Relaxed structures from a DFT study of an O vacancy near the interface of monoclinic HfO2(001) on amorphous SiO2

They can include metastable forms and reference structures, such as a clean host or a free molecule. Learned potentials proposed many of the starting structures, and made any amorphous part.

A periodic cell (Hf100O355Si78, charge +2), relaxed in HSE06:
533
Lattice="11.5873 11.5557 0 -11.3424 11.5557 0 0 0 26.6217" pbc="T T T"
O 0.508 4.087 0.04
O 0.728 15.689 0.037
O -0.991 1.829 0.091
O 2.916 8.647 0.142
O 7.959 8.809 0.137
O -3.494 8.898 0.101
O -8.003 11.321 0.094
O -0.723 13.411 0.09
O 3.029 20.217 0.054
O 1.172 6.757 0.155
O 6.175 15.411 0.25
O 1.383 18.309 0.249
O 3.538 11.288 0.276
O -5.216 15.679 0.314
O -1.874 5.276 0.523
O 0.613 9.316 0.497
O -8.577 13.846 0.505
O 0.713 20.866 0.502
Hf -5.743 11.424 0.646
O -3.844 11.823 0.605
O 7.494 11.899 0.577
O -1.719 16.819 0.608
O -5.925 6.943 0.718
O 2.999 13.876 0.696
O 5.453 6.998 0.781
Hf 5.688 11.231 0.83
Hf 3.728 18.373 0.871
Hf 3.546 6.756 0.961
Hf -1.449 9.016 0.954
Hf -1.339 20.556 0.984
Hf 0.763 2.223 1.21
Hf -3.81 4.469 1.161
Hf 0.929 13.818 1.291
Hf -3.613 16.014 1.256
Hf 9.202 12.343 1.375
Hf -2.183 12.354 1.398
Hf -6.636 14.718 1.389
Hf 4.762 14.856 1.533
Hf 0.126 5.588 1.566
Hf -9.048 10.104 1.551
Hf 2.404 10.056 1.634
Hf 0.267 17.167 1.609
Hf 6.862 7.897 1.708
Hf -4.62 8.003 1.661
O 3.613 4.882 1.756
O -5.638 9.72 1.834
O -10.15 11.871 1.776
O 1.361 11.889 1.801
O -3.009 14.229 1.802
O 8.42 14.287 1.795
O 3.704 16.556 1.828
O -0.831 7.356 1.977
O 5.947 9.669 1.974
O -0.7 18.916 2.028
O 5.48 13.001 2.207
O -5.868 12.978 2.346
O -3.729 6.138 2.425
O -1.313 10.689 2.384
O 10.092 10.698 2.385
O 0.907 3.765 2.527
O -8.18 8.341 2.539
O -3.591 17.684 2.49
O 3.29 8.33 2.608
O 1.047 15.351 2.576
O -0.668 1.741 2.721
O 8.63 8.646 2.74
O -2.84 8.662 2.699
O -0.505 13.313 2.741
O 1.681 6.263 2.792
O -7.624 10.948 2.799
O 3.913 10.903 2.824
O -5.036 15.544 2.834
O 6.389 15.598 2.793
O 1.726 17.835 2.905
O -1.11 5.127 3.222
O 8.206 12.11 3.237
O -7.797 14.395 3.225
O 1.243 9.731 3.303
O -3.172 12.107 3.262
O -0.996 16.68 3.265
O 1.36 21.295 3.255
O 3.7 14.471 3.359
O 5.901 7.539 3.511
O -5.563 7.592 3.459
Hf -11.135 11.562 3.645
Hf 2.622 4.604 3.688
Hf -1.966 6.958 3.694
Hf -6.63 9.347 3.736
Hf 0.332 11.56 3.675
Hf -4.187 13.825 3.692
Hf 7.291 13.876 3.674
Hf -1.836 18.52 3.746
Hf 4.854 9.299 3.812
Hf 2.71 16.234 3.784
Hf -7.375 12.597 4.036
Hf 4.081 12.598 4.046
Hf -0.597 3.352 4.144
Hf -2.795 10.293 4.096
Hf 8.663 10.302 4.098
Hf 1.883 19.512 4.136
Hf -5.146 5.713 4.173
Hf 1.77 7.899 4.158
Hf -0.492 14.923 4.191
Hf -5.023 17.206 4.21
O -4.808 10.033 4.436
O -9.411 12.338 4.407
O 2.063 12.342 4.416
O -2.61 3.032 4.49
O 4.318 5.371 4.489
O 6.663 10.001 4.49
O -2.487 14.588 4.517
O 4.45 16.983 4.491
O -0.241 7.555 4.556
O -0.116 19.123 4.591
O -0.917 10.552 5.046
O 10.538 10.562 5.032
O -5.476 12.87 5.027
O 5.979 12.883 4.969
O 1.308 3.636 5.089
O -3.243 5.937 5.096
O -7.821 8.261 5.147
O 1.423 15.197 5.139
O -3.12 17.483 5.141
O 3.65 8.234 5.19
O -0.312 1.473 5.322
O -7.075 10.721 5.347
O -0.183 13.015 5.34
O 2.065 6.075 5.404
O -2.507 8.389 5.36
O 4.388 10.711 5.373
O -4.732 15.328 5.398
O 6.732 15.34 5.357
O 2.199 17.634 5.447
O -2.387 19.944 5.39
O -0.968 4.38 5.939
O 1.367 8.953 5.929
O -3.181 11.303 5.907
O 8.278 11.326 5.899
O 3.724 13.549 5.938
O -7.745 13.595 5.897
O 1.486 20.54 5.922
O -5.496 6.611 6.038
O -0.847 15.935 5.983
O 5.956 6.581 6.068
Hf 1.594 1.736 6.281
Hf -2.982 4.062 6.339
Hf -0.611 8.619 6.344
Hf -5.178 10.961 6.293
Hf 6.29 10.953 6.309
Hf 1.716 13.288 6.311
Hf 3.929 6.347 6.392
Hf -2.863 15.608 6.372
Hf 4.065 17.923 6.391
Hf -0.487 20.175 6.362
Hf -8.354 9.66 6.747
Hf -1.441 11.971 6.722
Hf 10.027 11.98 6.704
Hf -6.027 14.3 6.724
Hf 5.439 14.314 6.707
Hf 0.768 5.06 6.785
Hf -3.755 7.359 6.789
Hf 3.106 9.648 6.77
Hf 0.896 16.621 6.825
Hf -3.64 18.9 6.81
O -9.32 11.449 7.041
O 2.126 11.432 7.046
O 4.369 4.525 7.147
O -4.736 9.134 7.102
O 6.723 9.126 7.117
O -2.368 13.786 7.142
O 9.095 13.798 7.118
O 4.487 16.087 7.131
O -0.15 6.853 7.229
O -0.02 18.414 7.256
O -0.586 10.274 7.647
O 6.328 12.611 7.631
O -0.467 21.841 7.637
O 1.649 3.351 7.702
O -5.133 12.6 7.655
O 1.778 14.901 7.731
O -2.892 5.657 7.751
O 4.001 7.949 7.784
O -7.459 7.965 7.764
O -2.769 17.205 7.789
O 0.103 1.287 7.936
O -6.675 10.517 7.931
O 4.788 10.511 7.943
O 2.447 5.909 8.035
O -2.106 8.191 8.033
O 0.227 12.84 7.956
O -4.319 15.174 8.001
O 7.143 15.184 7.969
O -1.984 19.744 8.045
O 2.58 17.469 8.053
O 2.007 9.296 8.519
O -2.522 11.628 8.517
O 8.935 11.633 8.499
O -7.066 13.98 8.535
O 4.424 13.996 8.543
O 2.131 20.855 8.505
O -0.311 4.705 8.604
O -0.181 16.261 8.638
O -4.795 7.039 8.667
O 6.668 7.03 8.689
Hf -5.794 8.809 8.944
Hf -10.374 11.113 8.871
Hf 1.085 11.106 8.887
Hf -3.43 13.423 8.913
Hf 8.031 13.429 8.886
Hf 3.324 4.202 8.976
Hf 5.668 8.801 8.955
Hf 3.452 15.761 8.984
Hf -1.228 6.508 9.066
Hf -1.109 18.069 9.091
Hf -6.64 12.149 9.289
Hf 4.822 12.152 9.281
Hf 0.159 2.89 9.364
Hf -4.364 5.209 9.422
Hf -2.092 9.827 9.368
Hf 9.377 9.837 9.357
Hf 0.286 14.444 9.392
Hf 2.492 7.545 9.467
Hf -4.24 16.758 9.451
Hf 2.614 19.112 9.462
O -4.073 9.529 9.742
O 7.396 9.522 9.739
O -8.634 11.805 9.668
O 2.828 11.813 9.666
O -1.829 2.437 9.85
O 5.223 16.461 9.849
O 0.525 7.099 9.93
O -1.702 13.984 9.88
O -6.247 16.442 9.867
O 0.658 18.65 9.937
O -0.212 10.128 10.213
O 6.71 12.397 10.233
O -0.087 21.694 10.191
O 2.017 3.182 10.296
O -4.758 12.4 10.257
O 2.152 14.732 10.315
O -2.501 5.374 10.37
O -7.035 7.741 10.385
O 4.427 7.734 10.402
O -2.377 16.931 10.415
O 0.467 0.995 10.537
O -6.324 10.231 10.519
O 5.142 10.223 10.518
O -4.002 14.844 10.535
O 7.457 14.846 10.506
O 2.833 5.601 10.633
O 0.592 12.542 10.558
O 2.964 17.155 10.64
O -1.773 7.912 10.739
O -1.639 19.459 10.743
O 2.111 8.83 11.113
O -2.499 10.953 11.14
O 8.972 10.952 11.129
O -7.028 13.183 11.062
O 4.441 13.163 11.066
O 2.236 20.388 11.111
O -0.216 3.875 11.237
O -0.082 15.417 11.264
O -4.739 6.125 11.507
Hf -9.023 12.764 11.524
Hf 2.449 12.761 11.533
O -4.625 17.671 11.524
Hf -2.25 3.627 11.562
Hf 4.714 5.918 11.631
Hf 7.071 10.444 11.606
Hf -4.406 10.461 11.615
Hf -2.12 15.179 11.595
Hf 4.841 17.484 11.622
Hf 0.114 8.254 11.719
Hf 0.245 19.791 11.726
Hf -0.715 11.534 11.839
Hf 10.761 11.529 11.82
Hf 6.256 13.75 11.773
Hf -5.219 13.759 11.797
Hf -7.612 9.47 11.904
Hf 3.856 9.461 11.904
Hf 1.544 4.593 12.022
Hf 1.687 16.146 12.04
O -8.44 11.145 12.349
Hf -3.053 7.039 12.383
O -3.942 8.765 12.393
O 7.544 8.752 12.392
O 3.019 11.132 12.353
Hf -2.92 18.575 12.401
O -6.336 15.417 12.496
O 5.136 15.406 12.458
O 1.461 6.869 12.574
O 1.598 18.425 12.587
O -0.458 9.841 12.728
O -0.32 21.388 12.7
O 2.529 2.895 12.832
O -1.71 13.202 12.808
O 9.764 13.213 12.767
O -4.143 12.235 12.883
O 7.332 12.229 12.863
O 2.671 14.441 12.853
O -7.444 7.705 12.992
O 4.004 7.7 13.006
O -3.732 14.633 13.038
O 7.739 14.63 13.01
O -2.127 4.955 13.059
O -6.015 10.518 13.099
O 5.47 10.505 13.076
O -10.657 12.196 13.145
O -1.975 16.478 13.105
O -0.977 7.072 13.188
O 0.803 12.197 13.167
O -0.847 18.608 13.19
O 3.281 5.377 13.267
O 3.428 16.943 13.264
Si -7.365 14.674 13.539
Si 4.135 14.665 13.526
O 0.46 4.773 13.647
Si 2.716 6.868 13.587
O -6.58 13.168 13.594
O 4.902 13.151 13.594
Si -3.101 13.27 13.646
Si 8.379 13.268 13.614
Si 2.859 18.433 13.593
O 0.614 16.326 13.664
Si -0.892 5.572 13.923
Si -0.741 17.118 13.956
Si -6.328 11.626 14.238
Si 5.171 11.606 14.222
O 1.595 9.795 14.273
O 1.734 21.365 14.264
O -3.365 6.933 14.374
O -3.242 18.452 14.382
Si -10.65 11.26 14.453
Si 0.828 11.262 14.471
O 10.777 10.977 15.041
O 4.078 15.113 15.028
O 2.305 7.376 15.072
O -0.656 11.004 15.127
O 3.954 11.006 15.061
O -7.551 11.076 15.094
O -7.499 15.064 15.058
O 2.464 18.959 15.073
O 8.334 13.263 15.234
O -3.154 13.266 15.271
O 6.269 11.824 15.373
O -5.224 11.852 15.384
O -1.092 5.332 15.524
Si 1.621 8.769 15.535
Si 1.754 20.344 15.536
O -2.485 9.109 15.615
O 8.972 9.063 15.608
O -0.905 16.9 15.558
O 1.667 11.939 15.703
O -9.861 11.955 15.708
Si -3.225 7.657 15.781
Si -3.087 19.16 15.801
O 0.208 20.16 15.944
O 0.084 8.61 15.99
Si -1.084 9.743 16.049
Si -0.97 21.288 16.008
Si -4.479 13.001 16.215
Si 7.041 12.958 16.205
Si -8.592 11.14 16.308
Si 2.923 11.086 16.275
O 6.793 7.762 16.449
O -4.685 7.874 16.404
O -5.363 14.357 16.412
O 6.134 14.293 16.458
Si 4.743 15.14 16.479
Si -6.773 15.168 16.479
O -9.016 9.606 16.684
O 2.463 9.568 16.679
O 4.705 5.197 16.751
O 4.911 16.703 16.82
O -2.422 6.874 16.992
O -2.282 18.39 17.01
Si -1.229 5.794 17.054
Si -1.052 17.352 17.1
O 3.619 14.491 17.436
O 0.175 6.477 17.529
O 10.307 10.302 17.5
O -7.818 14.558 17.536
O -6.893 7.736 17.618
O -1.164 10.239 17.587
O 3.543 11.833 17.551
O -7.986 11.909 17.579
O 7.421 12.332 17.642
O 0.309 18.069 17.601
O 4.603 7.743 17.691
Si -5.402 8.386 17.733
O -4.178 12.412 17.692
Si 6.133 8.313 17.793
O 6.406 9.892 17.798
O -5.183 9.979 17.781
Si 4.247 6.182 17.945
Si 4.35 17.732 17.938
O -1.46 4.659 18.233
O 2.667 6.081 18.241
O 2.783 17.537 18.181
Si 3.181 13.22 18.301
O -1.288 16.186 18.254
Si -8.296 13.281 18.385
Si 7.119 11.075 18.635
O 1.606 13.213 18.646
O 1.475 1.787 18.718
Si 1.186 6.292 18.746
Si -4.506 11.146 18.667
Si 1.35 17.891 18.813
O -4.796 7.848 19.15
Si -1.476 10.634 19.089
Si 10.113 10.567 19.06
O 5.072 5.658 19.226
O 6.68 7.735 19.221
O 8.518 10.671 19.341
O -3.054 10.772 19.337
O 5.173 17.323 19.262
O 10.886 11.924 19.441
O -0.538 11.846 19.545
O 4.063 13.281 19.63
Si -0.781 4.356 19.703
O 0.646 5.149 19.732
O 1.137 7.691 19.654
O -7.408 13.302 19.716
Si -0.603 15.896 19.726
O 1.466 19.24 19.672
O -5.574 11.396 19.84
O 6.017 11.395 19.764
O 0.805 16.696 19.761
Si 0.377 1.475 19.869
Si 0.568 12.991 19.86
O -0.567 20.927 19.925
O -0.493 2.823 20.047
Si -5.283 6.598 20.041
O -0.277 14.34 20.034
Si 6.186 6.458 20.076
O -0.93 9.381 20.075
O -4.012 5.662 20.328
O -3.906 17.066 20.387
O -9.634 10.107 20.482
Si 5.062 12.408 20.533
Si 0.864 20.454 20.519
Si 0.331 8.63 20.585
Si -6.558 12.351 20.692
O -1.657 4.928 20.944
O -1.527 16.361 20.975
O 1.434 12.465 21.146
O 6.089 13.495 21.139
O -10.162 12.552 21.209
O 5.444 6.827 21.479
O -5.964 7.034 21.454
O 4.023 11.561 21.491
O -5.515 13.264 21.505
Si -3.126 5.136 21.563
Si -9.279 11.231 21.605
O -7.677 11.55 21.577
Si -2.989 16.55 21.611
O 5.287 15.974 21.779
O 0.872 8.812 22.025
O -6.124 15.754 21.967
Si 6.28 14.737 22.13
O -3.604 15.126 22.148
O 7.801 15.305 22.131
O 0.658 20.028 22.071
Si 2.624 12.054 22.175
Si -5.111 14.553 22.364
Si 5.125 17.438 22.475
Si 5.02 5.697 22.556
O -3.118 6.277 22.732
O -3.024 17.677 22.801
O -9.78 10.611 23.039
O 3.091 13.372 22.996
O 3.626 17.627 22.994
O 3.525 5.826 23.093
O 1.981 10.868 23.139
Si 0.849 20.883 23.424
Si 0.994 9.614 23.477
O 5.757 14.111 23.533
O -5.488 5.894 23.771
O -0.511 9.961 23.893
O -5.317 14.036 23.892
O -5.371 17.373 23.857
Si -4.09 6.641 23.999
Si 4.221 13.997 23.99
O -0.588 21.344 23.987
Si -3.976 18.12 24.056
O 7.113 8.136 24.282
O -4.317 8.206 24.263
O 10.234 12.237 24.334
O 1.569 16.802 24.291
O -0.208 2.959 24.405
O 1.663 4.742 24.354
O -3.048 10.406 24.449
O -1.061 12.326 24.351
O 0.219 14.536 24.394
Si 3.16 16.931 24.385
O 8.246 10.39 24.521
O 3.709 15.411 24.489
Si 3.193 5.183 24.554
O 1.487 8.567 24.591
O -7.838 12.974 24.582
O 1.455 19.955 24.602
O -0.827 5.457 24.747
Si -1.547 10.832 24.79
Si 9.775 10.753 24.811
O -0.89 16.85 24.792
Si -6.569 13.982 24.887
O -7.256 15.433 24.916
Si 0.302 4.352 25.055
Si 0.44 15.998 25.062
Si -0.379 1.592 25.2
O 4.232 12.968 25.24
Si -0.059 13.206 25.222
O -3.39 6.009 25.33
Si 7.265 9.373 25.329
Si -4.112 9.47 25.27
O -3.309 17.579 25.445
O -5.439 10.277 25.645
O 3.451 6.223 25.706
O -10.228 12.606 25.684
O 1.458 12.653 25.697
O 3.673 17.699 25.662
Si -1.828 6.189 25.78
O 5.923 10.109 25.795
Si -1.74 17.705 25.849
O -1.357 7.698 25.982
Si -8.589 12.636 25.98
O -1.188 19.184 26.046
Si 1.438 8.243 26.189
Si 3.018 12.647 26.235
Si 1.517 19.781 26.197
O -1.416 10.787 26.401
O 9.929 10.759 26.432
O -6.15 13.374 26.351
